Relaxed structures: Fd-3m HfW2(110) on F-43m ScPtSb(110)

2 cells of HfW2(110) on 3 of ScPtSb(110), with [001] along [1-1-2]; the film is strained by +2.7% and +2.7% in the plane and −1.7% along its normal. The learned potential PET-MAD placed the film on the substrate, for up to three pairs of terminations. DFT then relaxed up to 6 Å on each side of the interface, with the rest of the substrate held and the rest of the film rigid, and the same atoms of each slab alone.

The interface (20 Hf, 30 Pt, 30 Sb, 30 Sc and 40 W atoms), relaxed in r2SCAN+rVV10:
150
Lattice="4.482 6.3384 0 -8.9639 6.3384 0 0 0 48" pbc="T T F"
Sb -6.72 6.236 6.93
Sb -2.238 6.236 6.93
Sb 2.244 6.236 6.93
Sc -2.238 3.084 7.209
Sc -6.72 9.422 7.209
Sc -2.238 9.422 7.209
Pt 0.001 1.497 7.292
Pt -4.481 7.836 7.292
Pt 0.001 7.836 7.292
Sc -4.481 6.318 9.342
Sc 0.001 6.318 9.342
Sc -4.481 12.657 9.342
Sb -4.482 3.183 9.361
Sb 0 3.183 9.361
Pt -2.244 4.739 9.358
Pt 2.238 4.739 9.358
Sb -4.482 9.521 9.361
Pt -2.244 11.078 9.358
Pt 0 1.585 11.594
Sc -2.241 3.169 11.594
Sc 2.241 3.169 11.594
Sb -6.723 6.338 11.594
Sb -2.241 6.338 11.594
Sb 2.241 6.338 11.594
Pt -4.482 7.923 11.594
Pt 0 7.923 11.594
Sc -2.241 9.508 11.594
Sc 0 0 13.835
Sb -4.482 3.169 13.835
Sb 0 3.169 13.835
Pt -6.723 4.754 13.835
Pt -2.241 4.754 13.835
Pt 2.241 4.754 13.835
Sc -4.482 6.338 13.835
Sc 0 6.338 13.835
Sb -4.482 9.508 13.835
Pt 0 1.585 16.076
Sc -2.241 3.169 16.076
Sc 2.241 3.169 16.076
Sb -6.723 6.338 16.076
Sb -2.241 6.338 16.076
Sb 2.241 6.338 16.076
Pt -4.482 7.923 16.076
Pt 0 7.923 16.076
Sc -2.241 9.508 16.076
Sc 0 0 18.317
Sb -4.482 3.169 18.317
Sb 0 3.169 18.317
Pt -6.723 4.754 18.317
Pt -2.241 4.754 18.317
Pt 2.241 4.754 18.317
Sc -4.482 6.338 18.317
Sc 0 6.338 18.317
Sb -4.482 9.508 18.317
Pt 0 1.585 20.558
Sc -2.241 3.169 20.558
Sc 2.241 3.169 20.558
Sb -6.723 6.338 20.558
Sb -2.241 6.338 20.558
Sb 2.241 6.338 20.558
Pt -4.482 7.923 20.558
Pt 0 7.923 20.558
Sc -2.241 9.508 20.558
Sc -0.002 0.008 22.776
Sb 0.014 3.192 22.767
Pt -2.245 4.749 22.779
Pt 2.26 4.751 22.8
Sc -4.49 6.329 22.803
Sc 0.014 6.332 22.792
Sb -4.479 9.498 22.805
Sb -0.006 9.499 22.801
Pt -2.244 11.066 22.799
Pt 0.004 1.644 24.944
Sc -2.25 3.179 25.022
Sb -6.837 6.311 25.021
Sb -2.197 6.332 25.021
Pt -4.494 7.881 25.006
Pt 0.021 7.917 25.007
Sb 2.301 6.34 25.05
Sc -6.635 9.53 25.061
Sc -2.286 9.498 25.095
Sc -4.565 5.87 26.866
Sb 0.103 3.32 27.075
Pt -2.206 4.794 27.335
Sb 0.005 9.35 27.33
Pt 2.462 4.871 27.35
Sc 0.061 6.296 27.35
Pt -2.491 11.102 27.355
Sc 0.025 0.412 27.475
Sb -4.687 8.634 27.838
Hf -1.746 3.149 29.507
Hf 1.689 3.171 29.538
W -2.233 9.55 29.461
W -4.514 11.085 29.453
Hf -6.198 6.377 29.596
Hf -2.783 6.409 29.559
W 2.212 6.355 29.582
W -0.017 7.956 29.666
W -0.011 0.779 30.663
W -4.52 4.014 30.72
W -0.003 5.561 30.711
W -4.489 8.783 30.738
W -0.015 3.182 32.017
W -2.247 4.768 32.026
Hf 2.792 4.775 32.047
W -4.495 6.368 32.042
W -6.75 7.946 32.038
Hf -2.828 11.098 32.042
Hf 1.682 7.927 32.082
Hf -1.704 7.966 32.079
W -0.014 0.806 33.351
W -4.494 3.978 33.356
W -0.02 5.558 33.362
W -4.49 8.74 33.361
Hf -1.695 3.186 34.668
Hf 1.666 3.184 34.668
Hf -6.177 6.355 34.668
Hf -2.816 6.353 34.668
W 2.227 6.353 34.668
W -0.014 7.938 34.667
W -2.255 9.522 34.668
W -4.495 11.107 34.667
W -0.015 0.808 35.981
W -4.497 3.977 35.981
W -0.015 5.561 35.981
W -4.497 8.73 35.981
W -0.012 3.184 37.283
W -2.252 4.768 37.283
Hf 2.792 4.775 37.342
W -4.493 6.353 37.283
W -6.734 7.937 37.283
Hf -1.69 7.944 37.342
Hf 1.664 7.932 37.342
Hf -2.817 11.102 37.342
W -0.002 0.824 38.636
W -4.484 3.993 38.636
W -0.02 5.546 38.634
W -4.502 8.715 38.634
Hf -1.694 3.187 39.867
Hf 1.671 3.183 39.869
Hf -6.175 6.357 39.867
Hf -2.811 6.352 39.869
W 2.23 6.35 40.007
W -0.014 7.936 40.006
W -2.252 9.52 40.007
W -4.496 11.105 40.006
W 0.025 0.861 41.066
W -4.457 4.03 41.066
W -0.05 5.507 41.067
W -4.532 8.676 41.067

The strained slab of Fd-3m HfW2(110) alone (20 Hf and 40 W atoms), relaxed in r2SCAN+rVV10:
60
Lattice="4.482 6.3384 0 -8.9639 6.3384 0 0 0 25.6" pbc="T T F"
Hf -1.724 3.117 7.119
Hf 1.71 3.218 7.119
Hf -6.205 6.286 7.119
W 2.235 6.337 7.055
Hf -2.772 6.388 7.119
W -0.006 7.921 7.055
W -2.247 9.506 7.055
W -4.488 11.09 7.055
W -0.031 0.757 8.191
W -4.513 3.926 8.191
W 0.018 5.578 8.191
W -4.464 8.747 8.191
W -0.007 3.168 9.516
W -2.248 4.752 9.516
Hf 2.814 4.78 9.528
W -4.489 6.337 9.516
W -6.73 7.921 9.516
Hf -1.668 7.949 9.528
Hf 1.655 7.894 9.528
Hf -2.827 11.063 9.528
W -0.003 0.795 10.847
W -4.485 3.965 10.847
W -0.01 5.54 10.847
W -4.492 8.709 10.847
Hf -1.688 3.169 12.144
Hf 1.673 3.167 12.143
Hf -6.17 6.338 12.144
Hf -2.809 6.336 12.143
W 2.234 6.336 12.143
W -0.006 7.921 12.143
W -2.247 9.506 12.143
W -4.488 11.09 12.143
W -0.008 0.791 13.457
W -4.49 3.96 13.457
W -0.008 5.545 13.457
W -4.49 8.714 13.457
W -0.004 3.167 14.758
W -2.245 4.752 14.758
Hf 2.799 4.758 14.818
W -4.486 6.337 14.758
W -6.727 7.921 14.758
Hf -1.683 7.927 14.818
Hf 1.672 7.916 14.817
Hf -2.81 11.085 14.817
W 0.005 0.807 16.112
W -4.477 3.976 16.112
W -0.013 5.529 16.11
W -4.495 8.699 16.11
Hf -1.687 3.171 17.342
Hf 1.678 3.166 17.345
Hf -6.168 6.34 17.342
Hf -2.804 6.335 17.345
W 2.237 6.334 17.482
W -0.007 7.919 17.481
W -2.245 9.503 17.482
W -4.489 11.088 17.481
W 0.032 0.844 18.542
W -4.45 4.013 18.542
W -0.043 5.49 18.543
W -4.524 8.659 18.543

The interface (20 Hf, 30 Pt, 30 Sb, 30 Sc and 40 W atoms), relaxed in r2SCAN+rVV10:
150
Lattice="4.482 6.3384 0 -8.9639 6.3384 0 0 0 48" pbc="T T F"
Sb -6.72 6.236 7.259
Sb -2.238 6.236 7.259
Sb 2.244 6.236 7.259
Sc -2.238 3.084 7.539
Sc -6.72 9.422 7.539
Sc -2.238 9.422 7.539
Pt 0.001 1.497 7.622
Pt -4.481 7.836 7.622
Pt 0.001 7.836 7.622
Sb -4.482 3.183 9.691
Sb 0 3.183 9.691
Pt -2.244 4.739 9.688
Pt 2.238 4.739 9.688
Sc -4.481 6.318 9.672
Sc 0.001 6.318 9.672
Sb -4.482 9.521 9.691
Pt -2.244 11.078 9.688
Sc -4.481 12.657 9.672
Pt 0 1.585 11.923
Sc -2.241 3.169 11.923
Sc 2.241 3.169 11.923
Sb -6.723 6.338 11.923
Sb -2.241 6.338 11.923
Sb 2.241 6.338 11.923
Pt -4.482 7.923 11.923
Pt 0 7.923 11.923
Sc -2.241 9.508 11.923
Sc 0 0 14.164
Sb -4.482 3.169 14.164
Sb 0 3.169 14.164
Pt -6.723 4.754 14.164
Pt -2.241 4.754 14.164
Pt 2.241 4.754 14.164
Sc -4.482 6.338 14.164
Sc 0 6.338 14.164
Sb -4.482 9.508 14.164
Pt 0 1.585 16.405
Sc -2.241 3.169 16.405
Sc 2.241 3.169 16.405
Sb -6.723 6.338 16.405
Sb -2.241 6.338 16.405
Sb 2.241 6.338 16.405
Pt -4.482 7.923 16.405
Pt 0 7.923 16.405
Sc -2.241 9.508 16.405
Sc 0 0 18.646
Sb -4.482 3.169 18.646
Sb 0 3.169 18.646
Pt -6.723 4.754 18.646
Pt -2.241 4.754 18.646
Pt 2.241 4.754 18.646
Sc -4.482 6.338 18.646
Sc 0 6.338 18.646
Sb -4.482 9.508 18.646
Pt 0 1.585 20.887
Sc -2.241 3.169 20.887
Sc 2.241 3.169 20.887
Sb -6.723 6.338 20.887
Sb -2.241 6.338 20.887
Sb 2.241 6.338 20.887
Pt -4.482 7.923 20.887
Pt 0 7.923 20.887
Sc -2.241 9.508 20.887
Sb -4.468 3.204 23.103
Sb -0.018 3.166 23.124
Pt 2.232 4.74 23.118
Pt -2.23 4.755 23.129
Sc -4.488 6.338 23.127
Sc 0.009 6.35 23.104
Sb -4.484 9.512 23.119
Pt -2.244 11.087 23.138
Sc -4.485 12.66 23.121
Pt -0.022 1.526 25.294
Sb -2.201 6.396 25.295
Pt -4.492 7.923 25.316
Pt 0.04 7.979 25.251
Sc -6.76 9.451 25.329
Sb -6.715 6.288 25.425
Sb 2.189 6.301 25.358
Sc -2.264 9.502 25.421
Sc -2.183 3.218 25.478
Sb -4.506 3.2 27.535
Sc 4.371 6.183 27.509
Pt 2.046 4.664 27.589
Pt -2.052 5.094 27.616
Sc -4.319 6.365 27.598
Sc 0.022 6.572 27.634
Sb -4.67 9.349 27.732
Sb 0.213 2.76 27.817
Pt -6.72 4.811 27.771
W -2.272 2.977 29.125
W -6.743 7.208 29.065
W -2.228 8.67 29.069
W 2.284 6.631 29.362
W 2.284 3.351 30.127
W -0.016 4.783 30.126
W -2.257 6.25 30.179
W -4.522 7.908 30.239
Hf -5.103 4.726 30.382
Hf -3.869 11.102 30.367
Hf -0.239 1.622 30.532
Hf 0.288 7.892 30.531
W -2.266 3.963 31.506
W 2.232 5.519 31.585
W -6.676 7.12 31.603
W -2.306 8.713 31.587
Hf 0.591 3.218 32.914
Hf -3.943 6.335 32.894
Hf -0.624 6.285 32.913
W 2.237 7.925 32.923
Hf -5.046 9.481 32.898
W -2.251 11.078 32.939
W -4.491 3.176 32.957
W -4.476 12.665 32.968
W -2.251 3.954 34.219
W 2.231 5.539 34.219
W -6.733 7.124 34.219
W -2.251 8.708 34.219
Hf -0.57 1.577 35.533
W 2.232 3.162 35.533
Hf -5.052 4.746 35.533
W -0.009 4.746 35.533
W -2.25 6.331 35.533
W -4.491 7.915 35.533
Hf 0.551 7.917 35.534
Hf -3.931 11.086 35.534
W -2.253 3.951 36.829
W 2.234 5.543 36.829
W -6.735 7.12 36.829
W -2.248 8.712 36.829
Hf 0.572 3.189 38.154
Hf -0.59 6.298 38.155
W 4.472 6.33 38.175
Hf -3.91 6.359 38.154
W 2.233 7.915 38.176
Hf -5.072 9.468 38.155
W -0.01 9.499 38.175
W -2.249 11.085 38.176
W -2.249 3.949 39.54
W 2.235 5.54 39.541
W -6.731 7.118 39.54
W -2.247 8.71 39.541
Hf -0.532 1.626 40.563
W -0.006 4.746 40.618
Hf -5.013 4.795 40.563
W -2.243 6.329 40.614
W -4.487 7.915 40.618
Hf 0.508 7.863 40.564
W -6.725 9.498 40.614
Hf -3.973 11.032 40.564

The strained slab of Fd-3m HfW2(110) alone (20 Hf and 40 W atoms), relaxed in r2SCAN+rVV10:
60
Lattice="4.482 6.3384 0 -8.9639 6.3384 0 0 0 25.6" pbc="T T F"
W -2.116 4.156 7.08
W 2.407 5.806 7.08
W -6.597 7.325 7.079
W -2.074 8.975 7.08
W 2.387 3.396 8.165
W 0.146 4.981 8.163
W -2.095 6.565 8.165
W -4.335 8.15 8.163
Hf -0.422 1.799 8.296
Hf -4.904 4.968 8.296
Hf 0.716 8.161 8.296
Hf -3.766 11.33 8.296
W -2.097 4.185 9.51
W 2.39 5.776 9.509
W -6.579 7.354 9.51
W -2.092 8.945 9.51
Hf 0.712 3.403 10.822
Hf -3.77 6.572 10.822
Hf -0.419 6.557 10.823
Hf -4.901 9.727 10.822
W 0.146 0.226 10.871
W -2.095 1.811 10.871
W -4.335 3.396 10.871
W -6.576 4.98 10.871
W -2.095 4.188 12.143
W 2.387 5.772 12.143
W -6.576 7.357 12.143
W -2.095 8.942 12.143
Hf -0.413 1.81 13.457
W 2.389 3.395 13.457
Hf -4.895 4.979 13.457
W 0.148 4.98 13.457
W -2.093 6.564 13.457
W -4.334 8.149 13.457
Hf 0.708 8.151 13.458
Hf -3.774 11.32 13.458
W -2.097 4.185 14.753
W 2.391 5.777 14.753
W -6.579 7.354 14.753
W -2.091 8.946 14.753
W 0.146 0.225 16.099
W -2.092 1.811 16.1
W -4.336 3.394 16.099
Hf 0.729 3.423 16.078
W -6.574 4.98 16.1
Hf -0.434 6.532 16.079
Hf -3.753 6.592 16.078
Hf -4.915 9.701 16.079
W -2.092 4.183 17.464
W 2.392 5.774 17.465
W -6.574 7.352 17.464
W -2.09 8.943 17.465
Hf -0.375 1.86 18.487
W 2.396 3.394 18.538
Hf -4.857 5.029 18.487
W 0.151 4.98 18.543
W -2.086 6.563 18.538
W -4.331 8.149 18.543
Hf 0.665 8.096 18.488
Hf -3.817 11.266 18.488

The interface (20 Hf, 30 Pt, 30 Sb, 30 Sc and 40 W atoms), relaxed in r2SCAN+rVV10:
150
Lattice="4.482 6.3384 0 -8.9639 6.3384 0 0 0 48" pbc="T T F"
Sb -6.72 6.236 6.745
Sb -2.238 6.236 6.745
Sb 2.244 6.236 6.745
Sc -2.238 3.084 7.024
Sc -6.72 9.422 7.024
Sc -2.238 9.422 7.024
Pt 0.001 1.497 7.107
Pt -4.481 7.836 7.107
Pt 0.001 7.836 7.107
Sb -4.482 3.183 9.177
Sb 0 3.183 9.177
Pt -2.244 4.739 9.174
Pt 2.238 4.739 9.174
Sc -4.481 6.318 9.157
Sc 0.001 6.318 9.157
Sb -4.482 9.521 9.177
Pt -2.244 11.078 9.174
Sc -4.481 12.657 9.157
Pt 0 1.585 11.409
Sc -2.241 3.169 11.409
Sc 2.241 3.169 11.409
Sb -6.723 6.338 11.409
Sb -2.241 6.338 11.409
Sb 2.241 6.338 11.409
Pt -4.482 7.923 11.409
Pt 0 7.923 11.409
Sc -2.241 9.508 11.409
Sc 0 0 13.65
Sb -4.482 3.169 13.65
Sb 0 3.169 13.65
Pt -6.723 4.754 13.65
Pt -2.241 4.754 13.65
Pt 2.241 4.754 13.65
Sc -4.482 6.338 13.65
Sc 0 6.338 13.65
Sb -4.482 9.508 13.65
Pt 0 1.585 15.891
Sc -2.241 3.169 15.891
Sc 2.241 3.169 15.891
Sb -6.723 6.338 15.891
Sb -2.241 6.338 15.891
Sb 2.241 6.338 15.891
Pt -4.482 7.923 15.891
Pt 0 7.923 15.891
Sc -2.241 9.508 15.891
Sc 0 0 18.132
Sb -4.482 3.169 18.132
Sb 0 3.169 18.132
Pt -6.723 4.754 18.132
Pt -2.241 4.754 18.132
Pt 2.241 4.754 18.132
Sc -4.482 6.338 18.132
Sc 0 6.338 18.132
Sb -4.482 9.508 18.132
Pt 0 1.585 20.373
Sc -2.241 3.169 20.373
Sc 2.241 3.169 20.373
Sb -6.723 6.338 20.373
Sb -2.241 6.338 20.373
Sb 2.241 6.338 20.373
Pt -4.482 7.923 20.373
Pt 0 7.923 20.373
Sc -2.241 9.508 20.373
Sb -4.458 3.178 22.619
Sb 0.004 3.192 22.599
Pt -2.229 4.75 22.644
Pt 2.238 4.742 22.582
Sc -8.953 6.342 22.579
Sc -4.473 6.327 22.619
Sc -0.006 6.359 22.624
Sb -4.503 9.511 22.596
Pt -2.236 11.085 22.584
Pt 0.037 1.605 24.733
Sc -2.271 9.433 24.739
Sb -6.783 6.323 24.846
Sb 2.256 6.376 24.756
Pt -4.511 7.886 24.777
Pt 0.018 7.953 24.849
Sc 2.262 3.256 24.938
Sb -2.158 6.3 24.935
Sc -2.231 3.188 25.001
Pt -2.675 10.942 26.827
Sb 0.121 2.996 27.049
Sc -4.345 6.243 26.968
Sc 3.988 6.282 27.1
Sc 0.461 6.279 27.16
Pt -2.054 4.847 27.33
Sb -4.618 9.245 27.25
Sb -0.298 9.373 27.268
Pt 2.141 4.051 28.367
W -2.17 2.383 28.462
W -6.411 5.985 28.751
W -2.199 9.58 29.587
W 2.318 6.447 29.675
W -0.003 7.976 29.692
W -4.459 11.195 29.688
Hf 0.612 1.675 29.796
Hf -3.855 4.82 29.766
Hf -0.511 4.815 29.786
Hf -5.005 8.045 29.857
W -2.184 7.268 30.92
W -2.187 2.491 31.005
W 2.304 4.072 31.014
W -6.688 5.585 31.087
W 0.07 3.279 32.327
W -2.189 4.869 32.294
W -4.427 6.439 32.339
Hf 0.617 6.447 32.307
Hf 3.954 6.435 32.32
Hf -3.869 9.614 32.294
Hf -0.514 9.559 32.289
W -6.666 8.025 32.367
W -2.191 2.49 33.627
W 2.304 4.072 33.647
W -2.185 7.242 33.614
W -6.666 5.637 33.664
Hf 0.615 1.691 34.945
Hf -3.867 4.86 34.945
Hf -0.506 4.858 34.945
W 2.296 6.443 34.945
Hf -4.988 8.027 34.945
W 0.055 8.027 34.945
W -2.186 9.612 34.945
W -4.427 11.197 34.945
W -2.181 2.488 36.222
W -6.663 5.657 36.222
W 2.3 4.073 36.255
W -2.181 7.243 36.255
W 0.082 3.283 37.562
W -2.182 4.885 37.565
Hf 0.619 6.446 37.617
Hf 3.953 6.406 37.576
W -4.4 6.452 37.562
W -6.664 8.055 37.565
Hf -3.863 9.615 37.617
Hf -0.528 9.576 37.576
W -2.178 2.49 38.816
W -6.66 5.66 38.816
W 2.291 4.054 39.018
W -2.191 7.224 39.018
Hf 0.549 1.595 40.06
Hf -3.933 4.764 40.06
Hf -0.564 4.772 40.054
W 2.318 6.42 40.148
Hf -5.046 7.941 40.054
W 0.031 8.035 40.149
W -2.164 9.589 40.148
W -4.451 11.204 40.149
W -2.21 2.45 41.242
W -6.692 5.619 41.242

The strained slab of Fd-3m HfW2(110) alone (20 Hf and 40 W atoms), relaxed in r2SCAN+rVV10:
60
Lattice="4.482 6.3384 0 -8.9639 6.3384 0 0 0 25.92" pbc="T T F"
W -2.178 2.473 6.635
W -6.66 5.643 6.635
W 2.326 6.436 7.751
W 0.057 8.041 7.751
W -2.156 9.606 7.751
W -4.425 11.21 7.751
Hf 0.572 1.608 7.857
Hf -3.91 4.777 7.857
Hf -0.534 4.798 7.869
Hf -5.016 7.967 7.869
W 2.357 4.132 8.97
W -2.125 7.302 8.97
W -2.183 2.467 9.074
W -6.665 5.636 9.074
Hf 0.641 6.46 10.321
Hf -3.841 9.63 10.321
W 0.083 3.288 10.35
W -2.164 4.877 10.351
Hf 3.983 6.432 10.358
W -4.399 6.457 10.35
W -6.646 8.046 10.351
Hf -0.499 9.601 10.358
W 2.324 4.086 11.64
W -2.158 7.255 11.64
W -2.164 2.494 11.676
W -6.646 5.663 11.676
Hf 0.638 1.704 12.964
Hf -3.844 4.873 12.964
Hf -0.483 4.871 12.963
W 2.32 6.457 12.963
Hf -4.965 8.041 12.963
W 0.079 8.041 12.963
W -2.162 9.626 12.963
W -4.404 11.21 12.963
W -2.157 2.502 14.24
W -6.639 5.671 14.24
W 2.324 4.087 14.274
W -2.158 7.256 14.274
W 0.105 3.297 15.58
W -2.159 4.899 15.583
Hf 3.977 6.42 15.594
W -4.377 6.466 15.58
Hf 0.642 6.46 15.636
W -6.641 8.068 15.583
Hf -3.84 9.629 15.636
Hf -0.505 9.589 15.594
W -2.155 2.504 16.834
W -6.637 5.673 16.834
W 2.315 4.068 17.037
W -2.167 7.237 17.037
Hf 0.573 1.608 18.078
Hf -3.909 4.778 18.078
Hf -0.54 4.785 18.073
Hf -5.022 7.955 18.073
W 2.342 6.434 18.166
W 0.055 8.049 18.168
W -2.14 9.603 18.166
W -4.427 11.218 18.168
W -2.187 2.464 19.26
W -6.668 5.633 19.26
